Relaxed structures from a DFT study of these cases:
- W (Im-3m)
- pseudomorphic W on Mo(110)

They can include metastable forms and reference structures, such as a clean host or a free molecule. Learned potentials proposed many of the starting structures, and made any amorphous part.

Whole layers (Mo8W), relaxed in r2SCAN+rVV10 with the first 2 atoms held:
9
Lattice="2.7222 0 0 1.8148 2.5665 0 0 0 37.6" pbc="T T F"
Mo 0 0 2
Mo 0.907 1.283 4.223
Mo 0.001 0 6.45
Mo 0.908 1.283 8.676
Mo 1.816 2.566 10.9
Mo 0.91 1.283 13.124
Mo 1.817 2.566 15.35
Mo 0.91 1.283 17.587
W 0.004 0 19.739

Whole layers (Mo8W), relaxed in PBEsol with the first 2 atoms held:
9
Lattice="2.7103 0 0 1.8069 2.5553 0 0 0 37.4361" pbc="T T F"
Mo 0 0 1.991
Mo 0.903 1.278 4.204
Mo 1.806 2.554 6.419
Mo 0.902 1.275 8.634
Mo 1.805 2.552 10.849
Mo 0.902 1.273 13.064
Mo 1.805 2.551 15.279
Mo 0.902 1.274 17.503
W 1.806 2.552 19.649

Whole layers (Mo8W), relaxed in rev-vdW-DF2 with the first 2 atoms held:
9
Lattice="2.7268 0 0 1.8179 2.5708 0 0 0 37.6635" pbc="T T F"
Mo 0 0 2.003
Mo 0.909 1.285 4.23
Mo 1.817 2.57 6.458
Mo 0.908 1.283 8.686
Mo 1.816 2.568 10.914
Mo 0.907 1.282 13.141
Mo 1.816 2.567 15.369
Mo 0.907 1.282 17.608
W 1.816 2.568 19.765

Whole layers (Mo8W), relaxed in RPBE with the first 2 atoms held:
9
Lattice="2.7495 0 0 1.833 2.5923 0 0 0 37.9779" pbc="T T F"
Mo 0 0 2.02
Mo 0.917 1.296 4.265
Mo 1.834 2.592 6.512
Mo 0.919 1.295 8.758
Mo 1.837 2.591 11.003
Mo 0.922 1.295 13.248
Mo 1.839 2.591 15.494
Mo 0.923 1.294 17.754
W 1.84 2.59 19.924

Whole layers (Mo8W2), relaxed in r2SCAN+rVV10 with the first 2 atoms held:
10
Lattice="2.7222 0 0 1.8148 2.5665 0 0 0 37.6" pbc="T T F"
Mo 0 0 2
Mo 0.907 1.283 4.223
Mo 2.722 0.001 6.448
Mo 3.628 1.285 8.674
Mo 2.721 0.002 10.898
Mo 3.628 1.286 13.121
Mo 2.72 0.003 15.344
Mo 3.628 1.287 17.572
W 2.721 0.003 19.815
W 3.628 1.286 21.987

Whole layers (Mo8W2), relaxed in PBEsol with the first 2 atoms held:
10
Lattice="2.7103 0 0 1.8069 2.5553 0 0 0 37.4361" pbc="T T F"
Mo 0 0 1.991
Mo 0.903 1.278 4.204
Mo 1.806 2.554 6.418
Mo 0.902 1.276 8.633
Mo 1.805 2.552 10.848
Mo 0.902 1.274 13.06
Mo 1.805 2.551 15.275
Mo 0.902 1.273 17.492
W 1.806 2.55 19.727
W 0.903 1.272 21.898

Whole layers (Mo8W2), relaxed in rev-vdW-DF2 with the first 2 atoms held:
10
Lattice="2.7268 0 0 1.8179 2.5708 0 0 0 37.6635" pbc="T T F"
Mo 0 0 2.003
Mo 0.909 1.285 4.23
Mo 0 0.001 6.457
Mo 0.91 1.287 8.686
Mo 2.728 0.002 10.914
Mo 3.638 1.289 13.14
Mo 2.729 0.004 15.368
Mo 3.639 1.291 17.598
W 0.004 0.006 19.846
W 0.914 1.292 22.028

Whole layers (Mo8W2), relaxed in RPBE with the first 2 atoms held:
10
Lattice="2.7495 0 0 1.833 2.5923 0 0 0 37.9779" pbc="T T F"
Mo 0 0 2.02
Mo 0.917 1.296 4.265
Mo 0.001 0.001 6.512
Mo 3.667 1.298 8.76
Mo 2.751 0.003 11.006
Mo 3.668 1.301 13.251
Mo 2.753 0.005 15.497
Mo 3.67 1.302 17.746
W 2.756 0.009 20.014
W 3.673 1.306 22.208

Whole layers (Mo8W3), relaxed in r2SCAN+rVV10 with the first 2 atoms held:
11
Lattice="2.7222 0 0 1.8148 2.5665 0 0 0 37.6" pbc="T T F"
Mo 0 0 2
Mo 0.907 1.283 4.223
Mo 0.002 0.003 6.448
Mo 0.912 1.288 8.674
Mo 0.007 0.007 10.899
Mo 0.916 1.291 13.122
Mo 0.009 0.008 15.343
Mo 0.918 1.291 17.572
W 0.008 0.007 19.807
W 0.914 1.29 22.06
W 0.006 0.006 24.234

Whole layers (Mo8W3), relaxed in PBEsol with the first 2 atoms held:
11
Lattice="2.7103 0 0 1.8069 2.5553 0 0 0 37.4361" pbc="T T F"
Mo 0 0 1.991
Mo 0.903 1.278 4.204
Mo 0 0 6.418
Mo 0.904 1.278 8.633
Mo 0.001 0.001 10.849
Mo 0.905 1.279 13.062
Mo 0.002 0.002 15.273
Mo 0.906 1.28 17.492
W 0.004 0.003 19.721
W 0.908 1.281 21.97
W 0.005 0.004 24.143

Whole layers (Mo8W3), relaxed in rev-vdW-DF2 with the first 2 atoms held:
11
Lattice="2.7268 0 0 1.8179 2.5708 0 0 0 37.6635" pbc="T T F"
Mo 0 0 2.003
Mo 0.909 1.285 4.23
Mo 0.001 0 6.457
Mo 0.91 1.286 8.685
Mo 0.002 0.001 10.914
Mo 0.912 1.287 13.14
Mo 0.004 0.003 15.365
Mo 0.914 1.289 17.596
W 0.006 0.004 19.838
W 0.917 1.291 22.099
W 0.009 0.006 24.283

Whole layers (Mo8W3), relaxed in RPBE with the first 2 atoms held:
11
Lattice="2.7495 0 0 1.833 2.5923 0 0 0 37.9779" pbc="T T F"
Mo 0 0 2.02
Mo 0.917 1.296 4.265
Mo 0.001 0.001 6.512
Mo 0.919 1.298 8.759
Mo 0.003 0.003 11.006
Mo 0.921 1.301 13.251
Mo 0.005 0.006 15.493
Mo 0.923 1.303 17.744
W 0.008 0.008 20.002
W 0.926 1.305 22.283
W 0.011 0.009 24.48

Whole layers (Mo8W), relaxed in r2SCAN+rVV10 with the first 2 atoms held:
9
Lattice="2.7222 0 0 1.8148 2.5665 0 0 0 37.6" pbc="T T F"
Mo 0 0 2
Mo 0.907 1.283 4.223
Mo 0.001 0 6.449
Mo 0.91 1.283 8.675
Mo 0.004 0 10.899
Mo 0.912 1.283 13.121
Mo 1.82 2.566 15.35
W 0.914 1.284 17.593
Mo 0.007 0 19.738

Whole layers (Mo8W), relaxed in PBEsol with the first 2 atoms held:
9
Lattice="2.7103 0 0 1.8069 2.5553 0 0 0 37.4361" pbc="T T F"
Mo 0 0 1.991
Mo 0.903 1.278 4.204
Mo 4.516 2.555 6.419
Mo 3.612 1.277 8.634
Mo 4.514 2.554 10.849
Mo 3.61 1.276 13.062
Mo 4.513 2.553 15.281
W 3.609 1.275 17.517
Mo 4.512 2.552 19.656

Whole layers (Mo8W), relaxed in rev-vdW-DF2 with the first 2 atoms held:
9
Lattice="2.7268 0 0 1.8179 2.5708 0 0 0 37.6635" pbc="T T F"
Mo 0 0 2.003
Mo 0.909 1.285 4.23
Mo 0.001 0.001 6.458
Mo 0.909 1.286 8.686
Mo 0.001 0.001 10.914
Mo 0.91 1.286 13.14
Mo 0.001 0.002 15.372
W 0.91 1.287 17.622
Mo 0.001 0.002 19.774

Whole layers (Mo8W), relaxed in RPBE with the first 2 atoms held:
9
Lattice="2.7495 0 0 1.833 2.5923 0 0 0 37.9779" pbc="T T F"
Mo 0 0 2.02
Mo 0.917 1.296 4.265
Mo 1.834 2.592 6.513
Mo 0.918 1.296 8.759
Mo 1.835 2.592 11.006
Mo 0.919 1.296 13.249
Mo 0.002 0 15.5
W 0.918 1.296 17.769
Mo 0.002 0 19.931
